Relaxed structures from a DFT study of an O vacancy near the interface of amorphous Al2O3 on amorphous InGa3Zn2O8

They can include metastable forms and reference structures, such as a clean host or a free molecule. Learned potentials proposed many of the starting structures, and made any amorphous part.

A periodic cell (Al52Ga30In10O157Zn20, charge +1, net moment 1 μB), relaxed in HSE06:
269
Lattice="11 0 0 0 11 0 0 0 25.3497" pbc="T T T"
Ga 8.351 3.975 0.215
O 7.845 9.36 0.249
In 2.556 3.886 0.329
O 0.281 9.922 0.297
Zn 3.594 0.684 0.639
Zn 7.422 0.283 0.666
O 5.59 7.203 0.713
Ga 5.539 5.252 0.95
Ga 9.573 9.124 0.947
Ga 3.442 7.324 0.972
O 3.674 5.455 1.094
O 8.897 5.552 1.126
In 10.909 6.228 1.15
O 5.778 3.188 1.185
O 1.505 7.708 1.212
O 8.972 2.914 1.593
Zn 10.912 2.942 1.574
O 0.305 1.059 1.71
O 2.934 2.312 1.652
O 3.272 10.144 1.734
Zn 1.435 9.715 1.895
O 6.26 0.357 2.236
O 8.967 10.554 2.163
O 0.572 4.584 2.41
O 9.922 7.816 2.367
Ga 6.067 2.124 2.609
O 3.907 7.823 2.75
O 5.957 5.53 2.789
Zn 8.313 6.412 2.809
Ga 10.258 0.474 3.114
O 7.249 7.985 3.139
Zn 8.728 3.659 3.314
Ga 2.891 1.949 3.421
Ga 5.597 7.302 3.356
Ga 3.861 9.831 3.425
In 7.286 9.997 3.486
O 0.377 9.969 3.592
O 4.65 2.576 3.832
O 7.272 2.478 3.946
Zn 4.72 4.613 3.898
Ga 1.281 4.515 4.046
Ga 10.776 8.204 3.97
O 2.962 0.322 4.159
O 9.956 1.902 4.302
O 8.671 5.234 4.337
Zn 2.735 7.145 4.273
O 2.942 5.274 4.419
O 5.409 9.623 4.378
O 1.828 2.829 4.608
O 2.888 8.882 5.01
O 8.609 10.679 4.971
Zn 1.62 10.395 5.129
Ga 8.243 1.508 5.217
O 5.019 7.129 5.158
Ga 5.427 2.455 5.553
O 5.83 4.266 5.617
O 10.03 8.022 5.604
O 0.488 4.683 5.723
O 6.556 1.105 6.046
Zn 10.549 2.953 5.985
Ga 4.548 8.784 5.974
In 7.748 4.963 6.209
O 8.644 2.829 6.54
Zn 4.762 5.819 6.507
In 2.349 3.786 6.593
Zn 10.707 6.334 6.564
O 4.008 2.432 6.739
In 9.105 9.588 6.725
O 0.561 10.306 6.686
O 4.486 10.389 6.969
O 7.082 9.171 7.237
Ga 6.249 10.796 7.349
O 9.196 5.624 7.446
O 1.294 7.071 7.412
O 0.877 2.473 7.475
O 3.445 5.108 7.672
O 6.294 5.941 7.704
Zn 1.444 0.579 7.821
O 4.209 8.002 7.796
Ga 0.839 8.755 7.758
O 8.899 0.258 8.122
Ga 4.432 1.924 8.446
O 10.101 8.803 8.448
In 8.047 2.187 8.559
O 6.115 1.162 8.664
Zn 2.793 6.677 8.696
Ga 3.84 9.759 8.666
In 6.168 7.817 8.796
O 3.138 0.739 8.876
O 2.017 9.523 8.897
Ga 5.58 4.817 9.101
O 7.2 3.972 9.209
Ga 0.39 2.728 9.293
Zn 8.851 5.111 9.26
O 9.674 3.2 9.573
O 4.494 3.326 9.625
O 5.47 9.706 9.604
O 0.281 0.861 9.728
Ga 9.601 10.956 9.84
O 1.625 3.958 9.861
Ga 9.501 7.914 9.931
O 4.893 6.283 9.998
O 7.786 7.306 9.966
Zn 1.964 0.054 10.393
O 10.091 6.244 10.362
Zn 6.285 0.236 10.566
O 8.21 1.024 10.584
O 2.106 6.909 10.627
Ga 3.104 3.358 10.843
O 9.804 9.476 10.991
In 0.738 5.402 11.226
O 3.017 9.783 11.328
O 2.462 1.757 11.511
In 9.167 2.617 11.718
Zn 7.853 6.325 11.763
Ga 4.46 6.368 11.8
Ga 2.211 8.276 11.9
O 5.334 1.023 12.07
O 0.002 3.556 12.08
O 3.595 4.662 12.053
O 8.211 4.471 12.16
O 6.095 6.931 12.426
Zn 3.713 0.122 12.555
O 10.316 1.067 12.816
Ga 1.096 1.539 12.804
Ga 9.876 9.11 12.859
O 3.503 7.467 12.989
O 8.515 7.862 12.963
O 0.645 8.329 12.991
O 0.681 5.656 13.314
Ga 6.211 1.857 13.419
O 1.998 0.054 13.507
O 8.054 2.106 13.621
Ga 6.763 8.256 13.562
O 6.018 3.666 13.688
Zn 4.143 4.133 13.794
Al 7.843 4.101 13.847
O 6.579 10.048 13.795
Al 0.17 4.071 13.862
O 1.392 2.798 14.045
Al 0.734 7.077 14.291
O 9.737 10.033 14.443
Ga 9.469 0.95 14.586
O 9.55 4.03 14.603
O 7.521 5.617 14.806
Al 3.771 7.512 14.838
O 4.231 5.717 15.023
O 5.543 1.368 15.126
O 5.8 7.624 15.106
O 3.421 9.317 15.093
Al 2.054 10.483 15.15
O 2.123 6.826 15.284
O 10.36 7.297 15.333
Al 6.505 10.852 15.332
O 3.336 3.445 15.524
Al 5.903 5.804 15.638
Al 8.801 6.507 15.741
Al 1.524 2.525 15.822
O 8.098 0.389 15.915
O 10.582 1.92 15.88
O 0.863 4.309 15.868
Al 2.566 5.146 15.864
O 2.344 0.967 16.046
Al 9.994 9.008 15.95
O 0.727 9.663 16.035
O 8.31 8.231 16.094
Al 4.842 2.711 16.176
Al 9.872 3.58 16.384
O 5.873 4.14 16.489
O 5.787 9.812 16.532
Al 6.643 8.226 16.746
Al 4.122 9.367 16.74
O 9.064 5.2 16.94
O 8.177 2.891 16.963
O 4.108 7.654 17.008
O 6.758 6.386 17.183
Al 7.395 4.439 17.364
Al 8.063 1.229 17.476
O 2.657 5.317 17.608
O 2.967 10.21 17.642
O 4.407 1.958 17.667
O 1.645 2.587 17.765
Al 1.218 9.639 17.766
Al 2.781 1.041 17.91
Al 2.944 6.988 18.147
O 10.284 9.138 18.097
O 10.431 3.497 18.196
O 1.49 7.977 18.241
O 6.638 0.635 18.333
Al 1.286 4.353 18.343
O 9.468 0.84 18.476
Al 0.03 1.824 18.519
O 6.938 8.548 18.472
O 0.999 0.232 18.573
O 0.225 5.751 18.614
Al 7.349 6.849 18.936
Al 9.565 5.084 18.954
Al 10.848 7.46 18.959
O 7.608 4.799 19.087
O 9.095 6.887 19.082
Al 5.238 1.567 19.211
Al 9.559 10.272 19.331
Al 6.476 10.078 19.381
O 4.82 9.372 19.643
O 3.5 0.95 19.665
O 3.564 6.812 19.771
O 6.064 2.925 20.133
O 1.991 4.26 20.064
O 6.065 6.459 20.1
O 0.576 1.918 20.235
O 8.066 10.097 20.213
Al 1.083 0.172 20.463
Al 6.245 4.716 20.517
O 5.82 0.476 20.623
Al 5.004 7.851 20.628
O 2.196 9.763 20.593
O 9.866 4.73 20.687
O 0.274 7.526 20.683
Al 3.873 10.483 20.665
Al 3.04 5.512 20.816
O 10.538 10.344 20.761
Al 1.407 3.049 21.231
O 4.468 4.613 21.386
Al 6.679 1.827 21.468
Al 0.135 5.852 21.527
Al 1.819 8.169 21.527
O 6.339 8.616 21.605
O 1.894 6.27 21.915
O 3.681 8.217 21.877
Al 7.707 9.588 21.873
O 8.35 2.355 21.98
O 7.273 4.888 22.034
Al 8.95 4.211 22.138
O 2.778 2.454 22.239
O 1.091 0.425 22.261
O 0.515 4.001 22.38
O 4.006 10.946 22.476
Al 4.238 3.374 22.624
Al 10.72 10.195 22.573
O 9.191 9.077 22.708
O 7.209 0.105 22.847
O 5.722 2.44 22.836
O 9.907 6.057 22.796
Al 2.566 0.831 23.021
O 0.907 8.854 23.041
Al 6.646 5.789 23.43
O 5.08 6.422 23.439
Al 8.527 1.361 23.466
Al 9.328 7.5 23.536
Al 4.283 7.938 23.478
Al 5.474 10.816 23.494
O 10.037 0.489 23.873
O 9.319 3.798 23.943
Al 0.081 4.003 24.039
O 7.658 7.129 24.023
O 5.456 9.164 24.14
O 4.126 3.467 24.385
O 2.951 8.043 24.644
O 2.15 0.57 24.679
Al 5.783 2.595 24.752
O 6.684 4.604 24.822
Al 1.132 8.431 24.782
O 5.209 0.851 24.91
O 7.586 1.912 24.867
O 0.584 2.626 25.035
O 0.964 5.154 25.027
O 10.331 7.753 24.991
Al 6.639 8.193 25.048
Al 0.438 0.776 25.201

A periodic cell (Al52Ga30In10O157Zn20, charge +1, net moment 1 μB), relaxed in HSE06:
269
Lattice="11 0 0 0 11 0 0 0 25.3497" pbc="T T T"
Ga 8.338 3.953 0.208
O 7.827 9.372 0.234
In 2.548 3.897 0.337
O 0.263 9.927 0.286
Zn 7.344 0.284 0.639
Zn 3.594 0.685 0.628
O 5.62 7.141 0.655
Ga 9.556 9.139 0.928
Ga 5.527 5.248 0.976
Ga 3.406 7.327 1.034
O 3.655 5.453 1.136
O 8.88 5.533 1.128
In 10.889 6.231 1.137
O 5.774 3.204 1.187
O 1.475 7.718 1.22
O 2.935 2.308 1.643
O 8.969 2.907 1.599
Zn 10.906 2.944 1.573
O 0.299 1.059 1.713
O 3.229 10.162 1.713
Zn 1.406 9.722 1.894
O 6.256 0.39 2.247
O 8.955 10.543 2.172
O 9.89 7.818 2.336
O 0.593 4.591 2.384
Ga 6.037 2.152 2.625
O 3.975 7.889 2.723
O 5.909 5.521 2.833
Zn 8.276 6.422 2.792
Ga 10.239 0.479 3.107
O 7.213 7.981 3.125
Zn 8.708 3.67 3.303
Ga 2.881 1.912 3.405
Ga 5.563 7.293 3.419
Ga 3.838 9.727 3.383
In 7.267 9.99 3.473
O 0.354 9.97 3.598
O 4.612 2.618 3.837
Zn 4.617 4.678 3.939
Ga 10.698 8.225 3.947
O 7.236 2.515 3.97
Ga 1.273 4.525 4.028
O 2.977 0.283 4.135
O 9.925 1.901 4.3
O 8.659 5.243 4.334
O 5.396 9.664 4.379
O 1.819 2.833 4.573
O 2.874 5.329 4.602
O 8.562 10.691 4.988
O 2.911 8.854 5.051
Zn 1.64 10.379 5.107
Ga 8.208 1.513 5.211
Zn 2.271 7.076 5.214
O 5.163 7.149 5.261
Ga 5.395 2.472 5.547
O 9.849 8.027 5.529
O 5.789 4.282 5.648
O 0.42 4.673 5.686
Ga 4.605 8.808 5.942
Zn 10.525 2.938 5.967
O 6.524 1.131 6.064
In 7.713 4.952 6.184
Zn 10.562 6.352 6.427
O 8.623 2.817 6.557
In 2.326 3.809 6.552
Zn 4.767 5.825 6.569
O 3.975 2.446 6.744
In 9.089 9.593 6.728
O 0.558 10.313 6.661
O 1.321 7.142 6.961
O 4.484 10.368 6.99
O 7.07 9.187 7.259
O 9.158 5.61 7.434
Ga 6.235 10.812 7.352
O 0.872 2.478 7.46
O 3.345 5.174 7.651
Ga 0.872 8.737 7.674
Zn 1.441 0.589 7.782
O 6.292 5.899 7.781
O 4.219 7.977 7.848
O 8.916 0.225 8.162
O 10.145 8.649 8.35
Ga 4.407 1.917 8.44
In 8.048 2.171 8.565
O 6.1 1.168 8.677
Ga 3.837 9.733 8.676
In 6.191 7.831 8.794
O 3.117 0.713 8.86
Zn 2.986 6.654 8.858
O 2.014 9.441 8.879
Ga 5.638 4.793 9.185
Ga 0.407 2.723 9.28
O 7.234 3.94 9.32
Zn 8.872 5.083 9.251
O 9.691 3.181 9.57
O 4.48 3.33 9.611
O 5.462 9.701 9.629
O 0.291 0.859 9.724
O 1.627 3.953 9.876
Ga 9.524 7.904 9.893
Ga 9.604 10.987 9.888
O 4.856 6.254 10.036
O 7.794 7.34 9.977
Zn 1.949 0.03 10.374
O 10.082 6.227 10.357
Zn 6.273 0.232 10.573
O 8.201 1.033 10.603
O 2.056 6.914 10.605
Ga 3.106 3.351 10.855
O 9.842 9.465 10.957
In 0.72 5.382 11.235
O 3.01 9.774 11.31
O 2.467 1.743 11.504
In 9.165 2.63 11.723
Zn 7.895 6.339 11.762
Ga 4.495 6.344 11.857
Ga 2.212 8.266 11.894
O 5.329 1.025 12.076
O 0.005 3.544 12.098
O 3.603 4.649 12.07
O 8.228 4.484 12.171
O 6.126 6.922 12.437
Zn 3.701 0.126 12.54
O 10.314 1.048 12.795
Ga 1.092 1.533 12.796
Ga 9.894 9.117 12.845
O 3.506 7.463 12.984
O 8.531 7.876 12.954
O 0.651 8.322 12.986
O 0.68 5.654 13.313
Ga 6.218 1.854 13.423
O 1.994 0.042 13.499
O 8.061 2.105 13.622
Ga 6.782 8.258 13.573
O 6.026 3.665 13.681
Zn 4.146 4.106 13.81
O 6.589 10.05 13.795
Al 0.185 4.068 13.889
Al 7.848 4.106 13.852
O 1.406 2.783 14.039
Al 0.734 7.074 14.292
O 9.743 10.03 14.436
Ga 9.47 0.944 14.58
O 9.551 4.029 14.609
O 7.524 5.621 14.808
Al 3.774 7.513 14.846
O 4.236 5.715 15.016
O 5.551 1.369 15.13
O 5.803 7.625 15.105
O 3.428 9.317 15.091
Al 2.058 10.48 15.147
O 2.127 6.826 15.279
O 10.361 7.294 15.335
Al 6.51 10.849 15.335
O 3.343 3.44 15.53
Al 5.906 5.806 15.64
Al 1.532 2.521 15.818
O 0.874 4.31 15.837
Al 8.803 6.504 15.75
O 8.103 0.383 15.915
O 10.582 1.919 15.868
Al 2.571 5.147 15.861
O 2.349 0.963 16.042
Al 9.997 9.008 15.95
O 0.731 9.659 16.028
O 8.311 8.231 16.09
Al 4.847 2.706 16.185
Al 9.856 3.566 16.387
O 5.873 4.14 16.488
O 5.79 9.807 16.531
Al 4.125 9.365 16.742
Al 6.648 8.226 16.753
O 9.059 5.192 16.942
O 8.169 2.883 16.966
O 4.104 7.649 17.001
O 6.758 6.387 17.184
Al 7.391 4.436 17.371
Al 8.058 1.22 17.482
O 2.655 5.315 17.605
O 2.966 10.207 17.637
O 4.408 1.952 17.671
O 1.647 2.588 17.756
Al 1.219 9.636 17.762
Al 2.782 1.036 17.911
Al 2.944 6.986 18.15
O 10.285 9.137 18.088
O 10.432 3.492 18.186
O 1.49 7.974 18.236
O 6.636 0.623 18.337
Al 1.288 4.352 18.348
O 9.472 0.838 18.469
Al 0.032 1.822 18.516
O 6.942 8.546 18.477
O 1.002 0.232 18.565
O 0.222 5.749 18.6
Al 7.348 6.847 18.945
Al 9.565 5.083 18.952
Al 10.851 7.456 18.958
O 7.606 4.8 19.089
O 9.095 6.886 19.079
Al 5.239 1.557 19.215
Al 9.564 10.272 19.327
Al 6.474 10.065 19.403
O 4.81 9.365 19.637
O 3.497 0.943 19.666
O 3.56 6.812 19.774
O 6.069 2.917 20.128
O 1.984 4.263 20.064
O 6.06 6.456 20.104
O 0.579 1.917 20.227
O 8.075 10.111 20.212
Al 1.089 0.169 20.457
Al 6.239 4.71 20.52
O 5.816 0.47 20.627
Al 5.001 7.85 20.64
O 2.195 9.757 20.587
O 9.872 4.723 20.679
O 0.281 7.516 20.679
Al 3.871 10.475 20.668
Al 3.041 5.51 20.818
O 10.547 10.338 20.753
Al 1.404 3.046 21.23
O 4.463 4.596 21.368
Al 6.677 1.824 21.471
Al 0.142 5.843 21.527
Al 1.822 8.167 21.53
O 6.348 8.643 21.572
O 1.899 6.266 21.92
O 3.68 8.227 21.889
Al 7.717 9.6 21.872
O 8.349 2.354 21.974
O 7.275 4.883 22.027
Al 8.951 4.212 22.133
O 2.776 2.454 22.233
O 1.093 0.426 22.252
O 0.515 3.999 22.378
O 4.005 10.949 22.477
Al 4.232 3.376 22.624
Al 10.726 10.196 22.57
O 9.198 9.079 22.701
O 7.209 0.109 22.85
O 5.717 2.444 22.833
O 9.906 6.05 22.785
Al 2.564 0.833 23.018
O 0.912 8.854 23.042
Al 6.641 5.777 23.429
O 5.075 6.407 23.369
Al 8.531 1.371 23.466
Al 9.328 7.496 23.52
Al 4.269 7.912 23.496
Al 5.472 10.804 23.492
O 10.039 0.496 23.862
O 9.318 3.792 23.936
Al 0.078 4.001 24.037
O 7.658 7.125 23.998
O 5.451 9.148 24.133
O 4.115 3.467 24.386
O 2.145 0.575 24.671
Al 5.785 2.616 24.746
O 2.945 8.012 24.666
O 6.673 4.58 24.806
Al 1.128 8.426 24.788
O 5.231 0.847 24.912
O 7.587 1.928 24.864
O 0.577 2.627 25.037
O 0.956 5.159 25.019
O 10.322 7.753 24.978
Al 6.644 8.178 25.037
Al 0.434 0.778 25.199

A periodic cell (Al52Ga30In10O157Zn20), relaxed in HSE06:
269
Lattice="11 0 0 0 11 0 0 0 25.3497" pbc="T T T"
Ga 8.355 4.007 0.22
O 7.872 9.362 0.243
In 2.545 3.883 0.35
O 0.285 9.918 0.304
Zn 7.538 0.311 0.712
Zn 3.585 0.666 0.663
O 5.556 7.198 0.66
Ga 5.527 5.247 0.958
Ga 3.458 7.335 0.974
Ga 9.587 9.1 0.976
O 3.664 5.455 1.093
O 8.909 5.563 1.138
O 5.773 3.197 1.18
In 10.929 6.23 1.168
O 1.516 7.709 1.176
O 8.962 2.93 1.591
Zn 10.908 2.932 1.632
O 0.299 1.052 1.732
O 2.939 2.303 1.658
O 3.274 10.114 1.74
Zn 1.427 9.694 1.92
O 8.977 10.57 2.15
O 6.285 0.382 2.208
O 0.625 4.579 2.404
O 9.944 7.814 2.381
Ga 6.058 2.133 2.609
O 5.942 5.529 2.787
Zn 8.356 6.5 2.82
O 3.882 7.79 2.777
O 7.195 8.018 3.013
Ga 10.279 0.43 3.157
Zn 8.672 3.728 3.281
Ga 2.88 1.966 3.434
Ga 5.578 7.294 3.379
Ga 3.853 9.819 3.445
In 7.287 10.004 3.465
O 0.381 9.94 3.604
O 4.65 2.587 3.832
O 7.274 2.501 3.937
Zn 4.696 4.641 3.912
Ga 10.986 8.03 3.986
Ga 1.326 4.635 4.06
Zn 2.363 7.225 4.117
O 2.94 0.332 4.154
O 9.98 1.895 4.307
O 8.657 5.28 4.328
O 5.424 9.686 4.367
O 2.995 5.364 4.529
O 1.85 2.911 4.596
O 8.601 10.704 4.946
O 2.961 8.872 5.017
Zn 1.633 10.334 5.119
Ga 8.262 1.539 5.203
O 5.268 7.184 5.218
Ga 5.432 2.475 5.551
O 5.824 4.281 5.622
O 10.053 8.036 5.594
O 0.499 4.718 5.738
Zn 10.574 2.981 5.936
Ga 4.599 8.784 5.952
O 6.581 1.149 6.062
In 7.728 5.014 6.198
O 8.664 2.873 6.519
Zn 4.736 5.877 6.471
In 2.377 3.839 6.575
Zn 10.696 6.362 6.553
O 4.006 2.437 6.736
In 9.122 9.576 6.671
O 0.603 10.305 6.705
O 4.531 10.385 6.971
O 7.112 9.178 7.251
Ga 6.292 10.81 7.332
O 9.169 5.68 7.446
O 0.896 2.502 7.455
O 1.249 7.061 7.513
O 3.503 5.111 7.71
O 6.281 5.954 7.699
Zn 1.479 0.627 7.763
O 4.217 7.998 7.789
Ga 0.841 8.769 7.793
O 8.882 0.283 8.056
Ga 4.433 1.909 8.435
In 8.041 2.204 8.521
O 10.097 8.905 8.499
Ga 3.862 9.747 8.646
O 6.115 1.152 8.67
Zn 2.81 6.697 8.711
In 6.174 7.814 8.782
O 3.133 0.725 8.856
O 2.052 9.475 8.936
Ga 5.522 4.814 9.044
O 7.164 3.971 9.182
Zn 8.816 5.12 9.24
Ga 0.376 2.727 9.261
O 9.663 3.209 9.558
O 4.481 3.301 9.628
O 5.464 9.684 9.633
O 0.273 0.855 9.691
Ga 9.605 10.914 9.757
O 1.611 3.945 9.865
Ga 9.499 7.917 9.932
O 4.88 6.277 9.995
O 7.784 7.305 9.971
Zn 1.946 0.022 10.356
O 10.084 6.243 10.354
O 8.229 0.997 10.55
Zn 6.298 0.227 10.553
O 2.121 6.891 10.662
Ga 3.092 3.343 10.838
O 9.791 9.476 11.002
In 0.726 5.394 11.214
O 2.99 9.789 11.359
O 2.455 1.739 11.509
In 9.159 2.59 11.691
Zn 7.838 6.309 11.752
Ga 4.439 6.359 11.787
Ga 2.206 8.272 11.916
O 5.34 1.015 12.066
O 10.986 3.545 12.072
O 3.586 4.645 12.055
O 8.207 4.453 12.155
O 6.081 6.909 12.43
Zn 3.698 0.143 12.538
O 10.313 1.065 12.826
Ga 1.093 1.529 12.804
Ga 9.863 9.102 12.855
O 3.502 7.459 13.001
O 8.507 7.843 12.971
O 0.636 8.321 13.004
O 0.667 5.644 13.311
Ga 6.207 1.847 13.418
O 1.997 0.059 13.527
O 8.05 2.095 13.616
Ga 6.752 8.239 13.556
O 6.015 3.655 13.7
Al 0.153 4.056 13.84
Zn 4.141 4.129 13.792
Al 7.843 4.087 13.842
O 6.579 10.032 13.8
O 1.381 2.795 14.046
Al 0.727 7.062 14.291
O 9.73 10.023 14.443
Ga 9.466 0.943 14.584
O 9.547 4.017 14.604
O 7.52 5.603 14.808
Al 3.766 7.501 14.842
O 4.228 5.706 15.033
O 5.54 1.357 15.128
O 5.798 7.612 15.111
O 3.413 9.303 15.107
Al 2.053 10.477 15.161
O 2.117 6.81 15.286
O 10.356 7.286 15.339
Al 6.503 10.84 15.333
O 3.333 3.434 15.525
Al 5.903 5.792 15.638
Al 8.796 6.498 15.743
Al 1.516 2.517 15.824
O 8.095 0.381 15.916
O 10.58 1.911 15.885
O 0.859 4.296 15.89
Al 2.562 5.133 15.869
Al 9.991 9 15.945
O 0.719 9.66 16.043
O 2.34 0.962 16.056
O 8.309 8.223 16.102
Al 4.839 2.701 16.177
Al 9.876 3.573 16.386
O 5.871 4.129 16.495
O 5.784 9.801 16.534
Al 6.641 8.216 16.75
Al 4.119 9.356 16.751
O 9.062 5.19 16.94
O 8.177 2.881 16.965
O 4.106 7.642 17.017
O 6.759 6.376 17.183
Al 7.395 4.429 17.367
Al 8.059 1.219 17.48
O 2.658 5.307 17.614
O 2.96 10.204 17.644
O 4.406 1.949 17.671
O 1.643 2.579 17.773
Al 1.212 9.633 17.775
Al 2.779 1.035 17.917
O 10.286 9.132 18.112
O 10.427 3.489 18.201
Al 2.941 6.978 18.153
O 1.489 7.968 18.24
O 6.637 0.621 18.335
Al 1.28 4.347 18.343
O 9.468 0.835 18.477
Al 0.029 1.82 18.526
O 6.935 8.536 18.476
O 0.995 0.228 18.58
O 0.22 5.747 18.605
Al 7.346 6.838 18.941
Al 9.563 5.077 18.958
Al 10.846 7.454 18.962
O 7.609 4.791 19.088
O 9.092 6.879 19.085
Al 5.239 1.554 19.215
Al 9.564 10.271 19.339
Al 6.473 10.061 19.397
O 4.808 9.364 19.633
O 3.498 0.94 19.669
O 3.557 6.804 19.778
O 6.07 2.91 20.134
O 1.976 4.261 20.071
O 6.055 6.444 20.094
O 0.573 1.916 20.241
O 8.07 10.101 20.214
Al 1.083 0.171 20.471
Al 6.239 4.703 20.524
O 5.816 0.464 20.623
Al 5 7.842 20.626
O 2.188 9.757 20.588
O 9.872 4.724 20.687
O 0.277 7.517 20.683
Al 3.868 10.47 20.672
Al 3.035 5.505 20.823
O 10.537 10.347 20.77
Al 1.398 3.047 21.242
O 4.46 4.592 21.372
Al 6.68 1.813 21.479
Al 0.133 5.85 21.538
Al 1.818 8.169 21.534
O 6.35 8.621 21.566
O 1.894 6.268 21.924
O 3.683 8.234 21.872
Al 7.708 9.592 21.875
O 8.35 2.358 21.982
O 7.272 4.888 22.033
Al 8.953 4.222 22.145
O 2.772 2.455 22.246
O 1.096 0.424 22.265
O 0.505 3.998 22.392
O 4.002 10.946 22.475
Al 4.234 3.375 22.633
Al 10.72 10.2 22.586
O 9.19 9.08 22.71
O 7.202 0.116 22.833
O 5.719 2.442 22.836
O 9.884 6.063 22.782
Al 2.567 0.831 23.036
O 0.908 8.855 23.04
Al 6.644 5.794 23.43
O 5.077 6.419 23.365
Al 8.527 1.367 23.47
Al 9.324 7.504 23.547
Al 4.295 7.939 23.473
Al 5.469 10.828 23.505
O 10.035 0.492 23.875
O 9.315 3.801 23.946
O 7.651 7.136 24.025
Al 0.08 3.985 24.058
O 5.478 9.166 24.12
O 4.121 3.48 24.389
O 2.966 8.053 24.631
O 2.144 0.569 24.689
Al 5.772 2.588 24.761
O 6.685 4.618 24.823
Al 1.141 8.431 24.785
O 5.166 0.866 24.896
O 7.578 1.903 24.866
O 0.961 5.149 25.023
O 10.341 7.746 24.986
O 0.572 2.618 25.06
Al 6.65 8.209 25.064
Al 0.437 0.771 25.233
